Relaxed structures from a DFT study of the gas-phase oxidative addition Mo(CO)5 + Si2H6 → Mo(SiH3)2(CO)5

They can include metastable forms and fragments. Learned potentials proposed many of the starting structures.

A free molecule (5 C, 6 H, 1 Mo, 5 O and 2 Si atoms, singlet), relaxed in ωB97X-D3(BJ):
19
pbc="F F F"
Mo -0.243 -0.443 -0.551
C 1.019 0.273 -2.004
O 1.675 0.647 -2.858
C -0.915 -1.66 -2.065
O -1.287 -2.332 -2.905
C -1.658 -1.439 0.557
O -2.44 -2.043 1.125
C -1.542 1.056 -1.081
O -2.25 1.903 -1.365
C 1.103 -1.855 0.088
O 1.851 -2.63 0.462
Si 1.706 0.928 0.501
H 1.895 0.859 1.976
H 1.694 2.359 0.102
H 2.951 0.328 -0.062
Si -0.745 0.819 1.672
H -0.214 2.202 1.827
H -2.227 0.986 1.698
H -0.374 0.042 2.882

The reactants' complex (5 C, 6 H, 1 Mo, 5 O and 2 Si atoms, singlet), relaxed in ωB97X-D3(BJ):
19
pbc="F F F"
Mo -0.686 -0.263 -0.844
C -2.463 -1.129 -1.216
O -3.47 -1.623 -1.443
C -0.099 -1.934 0.196
O 0.19 -2.879 0.766
C -1.27 1.425 -1.867
O -1.61 2.36 -2.425
C 0.012 -1.115 -2.6
O 0.363 -1.597 -3.57
C -1.537 0.515 0.839
O -2.054 0.947 1.761
Si 1.677 0.086 2.35
H 0.401 -0.305 2.997
H 2.46 0.944 3.279
H 2.464 -1.137 2.044
Si 1.322 1.225 0.356
H 2.675 1.583 -0.16
H 0.59 2.508 0.498
H 1.035 0.39 -0.961
